Relaxed structures from a DFT study of a free-standing (001) film of 6 cation layers cut from polar orthorhombic (Pca21) ZrO2; polar axis c, 1×2 cell, with 2 × (OH⁻ added on the positive face and H⁺ added on the negative face), doped with 1 Ti for Zr per 53 Å² cell

They can include metastable forms, forms that only their symmetry keeps from distorting, and reference structures, such as a clean host or a free molecule. Many lattices were held, and may come from another functional. Learned potentials proposed many of the starting structures, and made any amorphous part.

A film (4 H, 50 O, 1 Ti and 23 Zr atoms), relaxed in r2SCAN+rVV10:
78
Lattice="5.0622 0 0 0 10.5463 0 0 0 30.6" pbc="T T F"
H 1.557 1.939 7.011
O 2.171 1.295 7.395
H 3.486 4.796 7.418
O 2.728 4.172 7.456
O 4.696 6.016 8.092
O 0.613 8.653 8.174
O 0.296 3.227 8.31
O 4.421 0.587 8.686
Zr 3.568 2.455 8.705
Zr 1.197 4.935 8.757
Zr 1.192 10.486 8.787
Zr 4.091 7.744 8.906
O 2.394 6.53 9.763
O 2.797 9.211 9.78
O 2.205 1.316 10.019
O 2.706 3.865 10.009
O 0.413 4.647 10.698
O 4.749 7.244 10.699
O 0.477 9.862 10.749
O 4.561 2.095 10.83
Zr 3.748 0.231 11.143
Zr 3.66 5.376 11.232
Zr 1.531 8.097 11.175
Zr 1.33 2.787 11.324
O 2.379 6.642 12.427
O 2.852 9.268 12.414
O 2.348 1.345 12.514
O 2.747 4.017 12.531
O 4.718 0.629 13.132
O 4.698 5.889 13.11
O 0.516 8.51 13.126
O 0.443 3.283 13.237
Zr 3.813 7.714 13.724
Zr 1.399 10.334 13.726
Zr 3.741 2.413 13.763
Zr 1.372 5.099 13.803
O 2.377 1.194 15.035
O 2.42 6.482 14.999
O 2.83 9.113 15.037
O 2.791 3.843 15.052
O 4.725 1.923 15.633
O 4.791 7.159 15.556
O 0.448 9.843 15.602
O 0.454 4.587 15.724
Zr 3.772 0.123 16.279
Zr 1.404 2.755 16.285
Zr 3.748 5.434 16.306
Zr 1.416 8.031 16.254
O 2.394 1.369 17.562
O 2.795 4.003 17.573
O 2.394 6.665 17.551
O 2.808 9.296 17.714
O 0.384 8.523 17.979
O 4.79 0.722 18.072
O 0.414 3.293 18.195
O 4.724 6.004 18.224
Zr 3.758 2.404 18.79
Zr 1.381 5.108 18.772
Zr 1.333 10.293 18.808
Zr 3.791 7.772 18.985
O 2.729 3.788 20.05
O 2.422 6.349 20.038
O 2.351 1.198 20.096
O 4.861 9.514 20.089
O 2.315 9.152 20.491
O 4.789 1.694 20.846
O 0.247 4.409 20.79
O 4.702 7.108 20.877
Zr 1.502 2.796 21.338
Zr 3.536 5.298 21.334
Zr 3.716 0.062 21.371
Ti 0.817 8.365 21.506
O 2.031 7.233 22.54
O 2.532 4.083 22.555
O 4.96 9.454 22.596
O 2.343 1.199 22.669
H 1.937 7.204 23.498
H 2.498 1.432 23.589

A film (4 H, 50 O, 1 Ti and 23 Zr atoms), relaxed in r2SCAN+rVV10:
78
Lattice="5.0622 0 0 0 10.5463 0 0 0 30.6" pbc="T T F"
H 1.546 1.96 7.016
O 2.158 1.317 7.403
H 3.471 4.818 7.43
O 2.713 4.194 7.467
O 4.68 6.037 8.103
O 0.598 8.676 8.187
O 0.282 3.248 8.324
O 4.406 0.61 8.698
Zr 3.552 2.477 8.717
Zr 1.181 4.955 8.769
Zr 1.177 10.51 8.796
Zr 4.076 7.764 8.916
O 2.379 6.553 9.777
O 2.783 9.234 9.789
O 2.19 1.34 10.027
O 2.691 3.889 10.021
O 0.397 4.672 10.71
O 4.734 7.268 10.709
O 4.545 2.118 10.844
O 0.463 9.888 10.761
Zr 3.732 0.252 11.154
Zr 3.645 5.403 11.245
Zr 1.516 8.122 11.186
Zr 1.313 2.81 11.334
O 2.362 6.667 12.444
O 2.836 9.291 12.423
O 2.331 1.369 12.519
O 2.731 4.043 12.541
O 4.699 0.653 13.148
O 4.682 5.914 13.126
O 0.497 8.534 13.136
O 0.43 3.309 13.248
Zr 3.797 7.738 13.742
Zr 1.384 10.358 13.735
Zr 3.723 2.442 13.767
Zr 1.358 5.126 13.816
O 2.358 1.223 15.034
O 2.4 6.508 15.023
O 2.811 9.137 15.042
O 2.775 3.872 15.062
O 4.706 1.954 15.636
O 4.771 7.188 15.584
O 0.437 9.862 15.618
O 0.435 4.616 15.735
Zr 3.76 0.149 16.273
Zr 1.384 2.786 16.287
Zr 3.732 5.459 16.329
Zr 1.401 8.055 16.28
O 2.38 1.389 17.549
O 2.778 4.023 17.584
O 2.38 6.688 17.586
O 2.798 9.319 17.7
O 0.379 8.535 18.027
O 4.788 0.745 18.058
O 0.407 3.309 18.202
O 4.702 6.01 18.26
Zr 3.742 2.419 18.774
Zr 1.359 5.118 18.806
Zr 1.348 10.337 18.803
Zr 3.762 7.802 19.011
O 2.404 1.203 20.067
O 2.722 3.789 20.058
O 2.378 6.365 20.09
O 4.862 9.592 20.104
O 2.391 9.171 20.449
O 0.246 4.373 20.827
O 4.803 1.647 20.859
O 4.664 7.106 20.901
Ti 3.817 0.128 21.264
Zr 3.528 5.275 21.349
Zr 1.543 2.736 21.358
Zr 0.875 8.419 21.614
O 2.394 1.013 22.521
O 2.559 4.007 22.57
O 4.722 9.732 22.574
O 2.123 7.073 22.686
H 2.572 1.035 23.466
H 1.985 6.757 23.584

A film (4 H, 50 O, 1 Ti and 23 Zr atoms), relaxed in r2SCAN+rVV10:
78
Lattice="5.0622 0 0 0 10.5463 0 0 0 30.5" pbc="T T F"
H 1.555 1.955 6.987
O 2.166 1.313 7.378
O 2.719 4.189 7.443
H 3.477 4.814 7.405
O 4.69 6.032 8.068
O 0.605 8.673 8.165
O 0.289 3.241 8.307
O 4.412 0.608 8.674
Zr 3.556 2.475 8.693
Zr 1.188 4.952 8.745
Zr 1.182 10.51 8.773
Zr 4.077 7.757 8.881
O 2.386 6.547 9.743
O 2.793 9.231 9.774
O 2.198 1.338 10.003
O 2.699 3.886 9.997
O 0.404 4.669 10.687
O 4.743 7.26 10.668
O 0.472 9.892 10.734
O 4.55 2.111 10.835
Zr 3.737 0.247 11.133
Zr 3.652 5.401 11.221
Zr 1.513 8.119 11.155
Zr 1.322 2.808 11.315
O 2.372 6.673 12.407
O 2.843 9.283 12.421
O 2.331 1.357 12.497
O 2.737 4.045 12.514
O 4.704 0.632 13.13
O 4.69 5.925 13.106
O 0.486 8.53 13.074
O 0.436 3.31 13.224
Zr 3.734 2.426 13.733
Zr 3.786 7.751 13.717
Zr 1.382 10.323 13.719
Zr 1.369 5.141 13.789
O 2.371 1.186 15.01
O 2.776 3.846 15.023
O 2.48 6.491 14.966
O 2.756 9.059 15.084
O 4.725 1.929 15.591
O 4.935 7.208 15.551
O 0.432 9.804 15.582
O 0.437 4.625 15.696
Zr 3.759 0.128 16.247
Zr 1.385 2.786 16.239
Ti 1.311 8.085 16.246
Zr 3.726 5.469 16.272
O 2.403 1.43 17.512
O 2.766 4.075 17.523
O 2.325 6.774 17.456
O 2.838 9.372 17.708
O 0.413 8.547 17.852
O 4.803 0.772 18.017
O 0.394 3.355 18.148
O 4.643 6.041 18.192
Zr 3.752 2.454 18.748
Zr 1.341 5.184 18.694
Zr 1.36 10.366 18.746
Zr 3.761 7.83 18.9
O 2.359 1.243 20.029
O 2.672 3.865 19.974
O 2.276 6.469 20.007
O 4.964 9.513 20.017
O 2.457 9.183 20.411
O 4.792 1.731 20.747
O 0.199 4.427 20.791
O 4.609 7.078 20.785
Zr 3.794 0.079 21.316
Zr 1.486 2.817 21.275
Zr 3.457 5.324 21.282
Zr 0.953 8.245 21.48
O 2.526 4.043 22.51
O 2.326 1.147 22.564
O 2.252 6.938 22.594
O 4.935 9.503 22.573
H 2.401 1.283 23.513
H 2.1 6.628 23.491

A film (4 H, 50 O, 1 Ti and 23 Zr atoms), relaxed in r2SCAN+rVV10:
78
Lattice="5.0622 0 0 0 10.5463 0 0 0 30.5" pbc="T T F"
H 1.611 2.004 6.976
O 2.214 1.366 7.386
O 2.753 4.246 7.448
H 3.507 4.873 7.388
O 4.741 6.098 7.999
O 0.612 8.764 8.135
O 0.319 3.294 8.296
O 4.44 0.686 8.748
Zr 3.584 2.549 8.704
Zr 1.207 5.019 8.726
Zr 1.215 0.026 8.783
Zr 4.119 7.8 8.859
O 2.435 6.593 9.705
O 2.822 9.284 9.735
O 2.211 1.421 10.008
O 2.726 3.958 10.013
O 0.416 4.727 10.646
O 4.818 7.293 10.624
O 0.514 9.953 10.75
O 4.557 2.212 10.875
Zr 3.774 0.315 11.108
Zr 1.577 8.161 11.127
Zr 3.672 5.439 11.224
Zr 1.34 2.9 11.316
O 2.589 6.826 12.324
O 2.858 9.392 12.376
O 2.339 1.444 12.491
O 2.677 4.179 12.578
O 4.709 0.692 13.112
O 4.908 5.907 13.138
O 0.526 8.542 13.072
O 0.44 3.352 13.253
Zr 3.714 2.465 13.733
Zr 3.836 7.771 13.692
Zr 1.393 10.381 13.654
Ti 1.247 5.006 13.889
O 2.315 6.415 14.864
O 2.354 1.197 14.992
O 2.733 3.828 15.034
O 2.793 9.109 14.972
O 0.416 9.837 15.534
O 4.689 1.938 15.596
O 0.408 4.597 15.618
O 4.68 7.178 15.559
Zr 3.753 0.118 16.216
Zr 1.372 2.742 16.247
Zr 3.653 5.427 16.217
Zr 1.365 8.013 16.161
O 2.369 1.366 17.507
O 2.734 4.007 17.528
O 2.332 6.651 17.473
O 2.78 9.284 17.622
O 0.359 8.509 17.909
O 4.765 0.711 18.018
O 0.36 3.295 18.126
O 4.651 5.976 18.156
Zr 3.719 2.397 18.746
Zr 1.309 5.104 18.728
Zr 1.331 10.297 18.731
Zr 3.765 7.763 18.889
O 2.328 1.182 20.031
O 2.66 3.793 19.986
O 2.267 6.394 20.021
O 4.957 9.494 20.049
O 2.447 9.12 20.379
O 4.757 1.691 20.768
O 0.188 4.375 20.763
O 4.611 7.023 20.761
Zr 3.77 0.026 21.323
Zr 1.467 2.751 21.284
Zr 3.442 5.269 21.285
Zr 0.936 8.205 21.475
O 2.502 3.991 22.512
O 2.286 1.083 22.574
O 2.25 6.908 22.588
O 4.901 9.435 22.586
H 2.354 1.211 23.524
H 2.142 6.66 23.511

A film (4 H, 50 O, 1 Ti and 23 Zr atoms), relaxed in r2SCAN+rVV10:
78
Lattice="5.0622 0 0 0 10.5463 0 0 0 30.6" pbc="T T F"
H 1.524 2.004 7.006
O 2.124 1.368 7.421
H 3.425 4.871 7.448
O 2.667 4.247 7.49
O 4.642 6.087 8.113
O 0.533 8.749 8.109
O 0.242 3.304 8.374
O 4.364 0.672 8.738
Zr 3.505 2.532 8.745
Zr 1.133 0 8.796
Zr 1.14 5.012 8.796
Zr 4.063 7.828 8.92
O 2.348 6.606 9.819
O 2.724 9.265 9.764
O 2.139 1.381 10.042
O 2.658 3.949 10.044
O 0.366 4.73 10.749
O 4.731 7.296 10.692
O 0.386 9.874 10.728
O 4.5 2.168 10.893
Zr 3.688 0.28 11.15
Zr 1.505 8.146 11.205
Zr 1.279 2.863 11.344
Zr 3.615 5.481 11.269
O 2.681 9.403 12.383
O 2.301 1.44 12.534
O 2.393 6.768 12.52
O 2.717 4.107 12.556
O 4.69 0.666 13.139
O 4.669 5.983 13.163
O 0.294 8.544 13.181
O 0.415 3.367 13.263
Zr 3.726 2.458 13.744
Zr 1.379 10.384 13.731
Zr 1.372 5.165 13.831
Ti 3.92 7.648 13.842
O 2.383 1.204 15.023
O 2.445 6.491 15.041
O 2.886 9.078 14.961
O 2.782 3.86 15.061
O 4.797 7.189 15.504
O 4.73 1.941 15.62
O 0.514 9.867 15.637
O 0.459 4.623 15.747
Zr 3.795 0.122 16.231
Zr 1.474 8.048 16.225
Zr 1.401 2.767 16.282
Zr 3.74 5.424 16.325
O 2.412 1.373 17.533
O 2.787 4.008 17.578
O 2.405 6.678 17.58
O 2.823 9.294 17.641
O 0.394 8.506 17.951
O 4.798 0.708 18.054
O 0.414 3.288 18.196
O 4.713 5.984 18.221
Zr 3.761 2.39 18.787
Zr 1.369 5.105 18.79
Zr 1.371 10.307 18.754
Zr 3.816 7.776 18.959
O 2.718 3.792 20.038
O 2.374 1.177 20.066
O 2.307 6.387 20.106
O 5.019 9.496 20.094
O 2.507 9.112 20.405
O 4.804 1.688 20.814
O 0.242 4.374 20.827
O 4.66 7.024 20.818
Zr 1.516 2.746 21.328
Zr 3.824 0.02 21.364
Zr 3.495 5.261 21.352
Zr 0.997 8.199 21.517
O 2.329 1.067 22.609
O 2.555 3.976 22.565
O 4.955 9.429 22.627
O 2.305 6.92 22.654
H 2.38 1.179 23.562
H 2.232 6.73 23.594

A film (4 H, 50 O, 1 Ti and 23 Zr atoms), relaxed in r2SCAN+rVV10:
78
Lattice="5.0622 0 0 0 10.5463 0 0 0 30.6" pbc="T T F"
H 1.535 1.914 7.006
O 2.153 1.288 7.411
H 3.425 4.846 7.436
O 2.674 4.221 7.466
O 0.24 3.31 8.299
O 4.606 6.111 8.274
O 0.382 8.629 8.415
O 4.457 0.655 8.739
Zr 3.537 2.489 8.708
Zr 1.162 4.991 8.795
Zr 1.19 10.469 8.822
Ti 4.083 7.685 9.102
O 2.83 9.174 9.722
O 2.376 6.57 9.795
O 2.19 1.329 10.011
O 2.664 3.89 10.01
O 0.402 4.688 10.73
O 4.693 7.302 10.775
O 0.538 9.94 10.821
O 4.528 2.146 10.852
Zr 3.762 0.251 11.137
Zr 3.631 5.392 11.248
Zr 1.532 8.121 11.164
Zr 1.309 2.801 11.337
O 2.352 6.661 12.436
O 2.858 9.282 12.388
O 2.341 1.363 12.503
O 2.727 4.035 12.534
O 4.699 0.654 13.136
O 4.668 5.9 13.127
O 0.516 8.526 13.141
O 0.435 3.301 13.248
Zr 3.804 7.736 13.724
Zr 1.39 10.355 13.707
Zr 3.723 2.439 13.762
Zr 1.352 5.127 13.811
O 2.358 1.223 15.024
O 2.4 6.51 15.008
O 2.818 9.144 15.018
O 2.773 3.872 15.052
O 4.707 1.956 15.632
O 4.77 7.187 15.564
O 0.438 9.874 15.594
O 0.434 4.618 15.727
Zr 1.4 8.066 16.247
Zr 3.763 0.155 16.265
Zr 1.387 2.789 16.285
Zr 3.725 5.458 16.312
O 2.387 1.405 17.55
O 2.765 4.034 17.575
O 2.371 6.698 17.57
O 2.79 9.328 17.683
O 0.361 8.55 17.972
O 4.779 0.745 18.069
O 0.391 3.322 18.197
O 4.683 6.015 18.232
Zr 3.739 2.432 18.797
Zr 1.347 5.138 18.785
Zr 1.346 10.345 18.791
Zr 3.777 7.807 18.971
O 2.689 3.833 20.043
O 2.35 1.221 20.084
O 2.284 6.426 20.1
O 4.981 9.537 20.116
O 2.47 9.156 20.44
O 4.78 1.728 20.827
O 0.213 4.413 20.835
O 4.628 7.066 20.835
Zr 1.487 2.794 21.339
Zr 3.792 0.068 21.386
Zr 3.467 5.304 21.356
Zr 0.958 8.245 21.543
O 2.302 1.123 22.63
O 2.527 4.023 22.575
O 2.269 6.952 22.662
O 4.922 9.478 22.652
H 2.372 1.257 23.579
H 2.182 6.732 23.594

A film (4 H, 50 O, 1 Ti and 23 Zr atoms), relaxed in r2SCAN+rVV10:
78
Lattice="5.0622 0 0 0 10.5463 0 0 0 30.6" pbc="T T F"
H 1.542 1.565 7.006
H 3.469 4.721 7.343
O 2.707 4.118 7.438
O 2.167 1.067 7.549
O 4.749 6.116 8.05
O 0.235 3.278 8.301
O 0.698 8.775 8.403
O 4.609 0.642 8.687
Zr 3.536 2.435 8.715
Zr 1.179 4.948 8.735
Zr 4.098 7.803 8.918
Ti 1.145 10.505 8.961
O 2.419 6.565 9.745
O 2.861 9.278 9.824
O 2.201 1.3 10.026
O 2.683 3.875 9.994
O 0.397 4.685 10.677
O 4.75 7.289 10.706
O 4.531 2.127 10.821
O 0.529 9.968 10.814
Zr 1.536 8.149 11.145
Zr 3.736 0.253 11.188
Zr 3.643 5.411 11.225
Zr 1.306 2.809 11.313
O 2.357 6.685 12.411
O 2.839 9.297 12.436
O 2.328 1.386 12.52
O 2.72 4.056 12.519
O 4.671 5.921 13.103
O 0.493 8.547 13.123
O 4.688 0.671 13.16
O 0.417 3.32 13.217
Zr 3.794 7.747 13.724
Zr 1.377 10.364 13.727
Zr 3.715 2.461 13.769
Zr 1.348 5.138 13.792
O 2.347 1.235 15.037
O 2.758 3.884 15.048
O 2.39 6.517 15
O 2.806 9.151 15.037
O 4.697 1.97 15.638
O 4.763 7.195 15.561
O 0.425 9.879 15.603
O 0.418 4.623 15.709
Zr 3.751 0.166 16.273
Zr 1.376 2.8 16.288
Zr 3.717 5.467 16.308
Zr 1.39 8.071 16.254
O 2.376 1.417 17.558
O 2.755 4.047 17.575
O 2.364 6.707 17.57
O 2.782 9.339 17.695
O 0.353 8.559 17.979
O 4.77 0.757 18.075
O 0.38 3.337 18.197
O 4.677 6.026 18.228
Zr 3.73 2.445 18.801
Zr 1.338 5.15 18.788
Zr 1.337 10.357 18.799
Zr 3.769 7.817 18.973
O 2.679 3.845 20.045
O 2.342 1.233 20.09
O 2.276 6.438 20.101
O 4.971 9.547 20.122
O 2.46 9.168 20.449
O 4.771 1.739 20.832
O 0.204 4.424 20.836
O 4.621 7.075 20.836
Zr 1.478 2.804 21.343
Zr 3.782 0.079 21.392
Zr 3.458 5.315 21.358
Zr 0.948 8.255 21.548
O 2.292 1.134 22.635
O 2.518 4.034 22.577
O 2.261 6.959 22.664
O 4.911 9.486 22.657
H 2.362 1.27 23.584
H 2.17 6.734 23.594
